Relaxed surfaces of GaSi5Ni3 (Imm2)

Miller indices refer to the conventional cell with roughly a = 3.8 Å, b = 11.5 Å, c = 5.4 Å. A slab's termination, or an adsorbate's site, needn't be the most stable one. Unless it was free, the lattice is the bulk crystal's, which may come from another functional.

A (101) slab (3 Ga, 9 Ni and 15 Si atoms), relaxed in RPBE with the first 15 atoms held:
27
Lattice="6.7288 0 0 -3.3644 5.853 0 0 0 21.9221" pbc="T T F"
Ga 0.007 0 5.645
Si 3.361 1.955 5.865
Si -0.004 3.898 5.865
Ni 4.439 0 6.474
Ni 1.138 1.996 6.581
Ni 4.503 3.857 6.581
Si 2.221 0 7.283
Si 5.611 1.935 7.31
Si 2.246 3.918 7.31
Ga 4.481 0 8.915
Si 1.116 1.96 8.915
Si 4.48 3.893 8.915
Ni 2.165 0 9.658
Ni -1.099 2.006 9.729
Ni 2.265 3.847 9.729
Si 6.705 0 10.519
Si 3.361 1.939 10.524
Si -0.003 3.914 10.524
Ga 2.236 0 12.103
Si -1.115 1.958 12.114
Si 2.249 3.895 12.114
Ni 6.666 0 12.895
Ni 3.394 1.995 12.899
Ni 0.03 3.858 12.899
Si 4.472 0 13.557
Si 1.12 1.944 13.568
Si -2.244 3.909 13.568

A (101) slab with H added as an adsorbate (3 Ga, 1 H, 9 Ni and 15 Si atoms), relaxed in RPBE with the first 15 atoms held:
28
Lattice="6.7288 0 0 -3.3644 5.853 0 0 0 21.9221" pbc="T T F"
Ga 0.007 0 5.645
Si 3.361 1.955 5.865
Si -0.004 3.898 5.865
Ni 4.439 0 6.474
Ni 1.138 1.996 6.581
Ni 4.503 3.857 6.581
Si 2.221 0 7.283
Si 5.611 1.935 7.31
Si 2.246 3.918 7.31
Ga 4.481 0 8.915
Si 1.116 1.96 8.915
Si 4.48 3.893 8.915
Ni 2.165 0 9.658
Ni -1.099 2.006 9.729
Ni 2.265 3.847 9.729
Si 6.701 0 10.519
Si 3.364 1.939 10.521
Si 0 3.913 10.519
Ga 2.223 0.026 12.133
Si -1.104 1.961 12.141
Si 2.239 3.891 12.14
Ni 3.412 2.006 12.861
Ni 0.017 3.878 12.85
Ni 3.286 5.841 12.86
Si 4.464 0.002 13.556
Si 1.12 1.947 13.604
Si -2.242 3.916 13.568
H 1.102 1.967 15.111

A (101) slab with H added as an adsorbate (3 Ga, 1 H, 9 Ni and 15 Si atoms), relaxed in RPBE with the first 15 atoms held:
28
Lattice="6.7288 0 0 -3.3644 5.853 0 0 0 21.9221" pbc="T T F"
Si 4.469 0 5.877
Si 1.117 1.943 5.866
Si -2.248 3.91 5.866
Ni 6.662 0 6.544
Ni 3.39 1.995 6.533
Ni 0.026 3.858 6.533
Ga 2.231 0 7.327
Si -1.118 1.958 7.314
Si 2.246 3.895 7.314
Si 6.697 0 8.936
Si 3.363 1.939 8.915
Si -0.001 3.914 8.915
Ni -1.099 2.006 9.693
Ni 2.265 3.847 9.693
Ni 2.165 0 9.764
Ga 4.482 0.002 10.542
Si 1.113 1.958 10.534
Si 4.474 3.894 10.535
Si 2.221 0.014 12.183
Si 5.598 1.937 12.154
Si 2.25 3.914 12.153
Ni 1.12 2 12.825
Ni -2.224 3.873 12.826
Ni 1.077 5.851 12.931
Si 3.349 1.963 13.608
Si -0.012 3.901 13.57
Ga 0.001 0 13.791
H 3.309 2.017 15.115

A (101) slab with CO added as an adsorbate (1 C, 3 Ga, 9 Ni, 1 O and 15 Si atoms), relaxed in RPBE with the first 15 atoms held:
29
Lattice="6.7288 0 0 -3.3644 5.853 0 0 0 21.9221" pbc="T T F"
Ga 0.007 0 5.645
Si 3.361 1.955 5.865
Si -0.004 3.898 5.865
Ni 4.439 0 6.474
Ni 1.138 1.996 6.581
Ni 4.503 3.857 6.581
Si 2.221 0 7.283
Si 5.611 1.935 7.31
Si 2.246 3.918 7.31
Ga 4.481 0 8.915
Si 1.116 1.96 8.915
Si 4.48 3.893 8.915
Ni 2.165 0 9.658
Ni -1.099 2.006 9.729
Ni 2.265 3.847 9.729
Si 6.694 0 10.54
Si 3.363 1.939 10.54
Si -0.002 3.914 10.54
Ga 2.21 0 12.118
Si -1.096 1.985 12.117
Si 2.268 3.868 12.117
Ni 6.655 0 12.907
Ni 3.407 1.99 12.906
Ni 0.042 3.863 12.906
Si 4.46 0 13.588
Si 1.12 1.945 13.595
Si -2.245 3.908 13.594
C 1.05 5.848 15.465
O 1.069 5.843 16.622

A (101) slab with CO added as an adsorbate (1 C, 3 Ga, 9 Ni, 1 O and 15 Si atoms), relaxed in RPBE with the first 15 atoms held:
29
Lattice="6.7288 0 0 -3.3644 5.853 0 0 0 21.9221" pbc="T T F"
Ga 0.007 0 5.645
Si 3.361 1.955 5.865
Si -0.004 3.898 5.865
Ni 4.439 0 6.474
Ni 1.138 1.996 6.581
Ni 4.503 3.857 6.581
Si 2.221 0 7.283
Si 5.611 1.935 7.31
Si 2.246 3.918 7.31
Ga 4.481 0 8.915
Si 1.116 1.96 8.915
Si 4.48 3.893 8.915
Ni 2.165 0 9.658
Ni -1.099 2.006 9.729
Ni 2.265 3.847 9.729
Si 6.701 0 10.511
Si 0 3.914 10.513
Si 3.367 1.947 10.553
Ga 2.271 0.054 12.079
Si 5.578 1.942 12.114
Si 2.263 3.852 12.117
Ni 0.028 3.833 12.856
Ni 3.293 5.837 12.855
Ni 3.387 1.969 13.077
Si 1.053 1.899 13.586
Si -2.187 3.996 13.557
Si 1.112 5.766 13.579
C 3.838 2.757 14.853
O 3.692 2.504 15.999

A (101) slab with CO added as an adsorbate (1 C, 3 Ga, 9 Ni, 1 O and 15 Si atoms), relaxed in RPBE with the first 15 atoms held:
29
Lattice="6.7288 0 0 -3.3644 5.853 0 0 0 21.9221" pbc="T T F"
Si 4.469 0 5.877
Si 1.117 1.943 5.866
Si -2.248 3.91 5.866
Ni 6.662 0 6.544
Ni 3.39 1.995 6.533
Ni 0.026 3.858 6.533
Ga 2.231 0 7.327
Si -1.118 1.958 7.314
Si 2.246 3.895 7.314
Si 6.697 0 8.936
Si 3.363 1.939 8.915
Si -0.001 3.914 8.915
Ni -1.099 2.006 9.693
Ni 2.265 3.847 9.693
Ni 2.165 0 9.764
Ga 4.48 0.003 10.562
Si 1.115 1.958 10.555
Si 4.473 3.89 10.561
Si -1.091 1.929 12.126
Si 2.229 3.93 12.13
Si -1.163 5.816 12.161
Ni 1.144 1.988 12.873
Ni 4.492 3.836 12.879
Ni 1.064 5.847 12.982
Si 3.351 1.947 13.592
Si -0.016 3.886 13.598
Ga 3.362 5.846 13.793
C 3.29 1.981 15.471
O 3.29 1.983 16.629
